Relaxed surfaces of RePSi (P3m1)

Miller indices refer to the conventional cell with roughly a = 3.4 Å, c = 5.2 Å. A slab's termination, or an adsorbate's site, needn't be the most stable one. Unless it was free, the lattice is the bulk crystal's, which may come from another functional.

A (0001) slab (3 P, 3 Re and 3 Si atoms), relaxed in r2SCAN with the first 3 atoms held:
9
Lattice="3.2625 0 0 -1.6313 2.8254 0 0 0 27.972" pbc="T T F"
Si 0 1.884 12.494
Re 0 0 14.049
P 0 1.884 15.478
Si 0 1.884 7.23
Re 0 0 8.807
P 0 1.884 10.241
Si 0 1.884 17.734
Re 0 0 19.309
P 0 1.884 20.778

A (10-11) slab (12 P, 12 Re and 12 Si atoms), relaxed in r2SCAN with the first 12 atoms held:
36
Lattice="6.1673 0 0 -1.7259 6.2927 0 0 0 28.0197" pbc="T T F"
P 3.957 1.085 12.233
P 3.094 4.232 12.233
Re 1.881 0.516 13.211
Re 1.018 3.662 13.211
Si -0.302 1.609 13.301
Si -1.165 4.755 13.301
P 2.231 2.303 14.719
P 1.368 5.45 14.719
Re 0.155 1.734 15.697
Re -0.708 4.88 15.697
Si 4.139 2.827 15.787
Si 3.276 5.973 15.787
P 0.458 1.286 7.232
P -0.716 5.417 7.243
Si 2.33 2.293 8.21
Re 4.574 1.185 8.317
Re 3.616 4.465 8.318
Si 1.378 5.51 8.257
P 4.797 3.022 9.73
P 3.923 6.154 9.854
Re 2.723 2.439 10.725
Si 1.41 0.401 10.832
Si 0.538 3.516 10.812
Re 1.835 5.578 10.752
P 1.376 0.377 17.187
P 0.513 3.523 17.187
Si 3.298 0.905 18.182
Re 4.649 2.967 18.197
Si 2.435 4.051 18.182
Re 3.785 6.113 18.198
P -0.238 1.627 19.751
P -1.1 4.772 19.751
Re 3.784 1.035 20.415
Re 2.922 4.18 20.415
Si 1.771 2.173 20.559
Si 0.91 5.319 20.557

A (01-11) slab (12 P, 12 Re and 12 Si atoms), relaxed in r2SCAN with the first 12 atoms held:
36
Lattice="6.1673 0 0 1.7259 6.2927 0 0 0 28.0197" pbc="T T F"
Si 1.297 3.027 12.233
Si 2.16 6.174 12.233
Re 3.48 2.429 13.151
Re 4.343 5.575 13.151
P 4.693 0.404 13.301
P 5.556 3.551 13.301
Si 2.16 1.099 14.719
Si 3.023 4.245 14.719
Re 4.343 0.5 15.637
Re 5.206 3.647 15.637
P 6.419 1.622 15.787
P 7.282 4.769 15.787
Si 4.038 0.116 7.396
Si 5.168 4.177 7.479
P 2.146 1.094 8.208
P 3.014 4.263 8.251
Re 0.942 3.13 8.379
Re 1.772 6.277 8.359
Si 5.728 1.808 9.831
Si 6.595 4.964 9.852
Re 1.776 1.208 10.64
Re 2.634 4.349 10.66
P 3.829 2.332 10.83
P 4.681 5.483 10.836
Si 3.897 2.314 17.204
Si 4.76 5.46 17.204
Re 6.043 1.726 18.137
Re 6.906 4.872 18.137
P 1.959 2.846 18.186
P 2.822 5.992 18.186
Si 4.664 0.412 19.806
Si 5.528 3.559 19.806
Re 1.61 2.942 20.387
Re 2.472 6.088 20.387
P 2.667 0.96 20.681
P 3.53 4.106 20.681

A (20-21) slab (20 P, 20 Re and 20 Si atoms), relaxed in r2SCAN with the first 24 atoms held:
60
Lattice="6.5251 0 0 -1.6313 10.8419 0 0 0 27.3812" pbc="T T F"
P 0 5.483 11.352
P 3.263 5.483 11.352
Re 1.631 9.401 11.434
Re 4.894 9.401 11.434
Si 0 7.654 11.938
Si 3.263 7.654 11.938
P 0 10.536 12.716
P 3.263 10.536 12.716
Re 0 3.612 12.798
Re 3.263 3.612 12.798
Si 1.631 1.865 13.302
Si 4.894 1.865 13.302
P 1.631 4.747 14.08
P 4.894 4.747 14.08
Re 0 8.665 14.162
Re 3.263 8.665 14.162
Si 1.631 6.918 14.666
Si 4.894 6.918 14.666
P 1.631 9.8 15.443
P 4.894 9.8 15.443
Re 1.631 2.876 15.526
Re 4.894 2.876 15.526
Si 0 1.129 16.03
Si 3.263 1.129 16.03
P 0.903 0.535 6.841
P 5.2 0.655 6.976
Si 1.424 2.714 7.075
Si 4.773 2.817 7.731
Re 2.934 4.337 7.909
Re 0.128 4.311 8.272
P 4.801 5.868 8.36
P 1.571 6.141 8.539
Re -0.207 10.078 8.713
Re 3.326 10.077 8.788
Si 4.824 8.183 9.114
Si 1.561 8.366 9.144
P 3.175 0.327 9.867
P -0.034 0.447 10.02
Re 4.679 4.234 10.126
Re 1.823 4.267 10.203
Si -0.007 2.674 10.402
Si 3.239 2.386 10.659
P 0 4.001 16.793
P 3.263 4.006 16.79
Re 1.63 7.971 16.909
Re 4.894 7.972 16.91
Si -0.002 6.164 17.24
Si 3.263 6.166 17.241
Re 3.265 2.175 18.246
Re -0.003 2.173 18.251
P 0 9.103 18.3
P 3.261 9.102 18.3
Si 1.632 0.462 18.546
Si 4.892 0.46 18.566
Re 0.008 7.015 19.354
Re 3.253 7.016 19.356
P 1.631 3.129 19.69
P 4.893 3.141 19.695
Si 1.63 5.398 19.835
Si 4.893 5.407 19.81
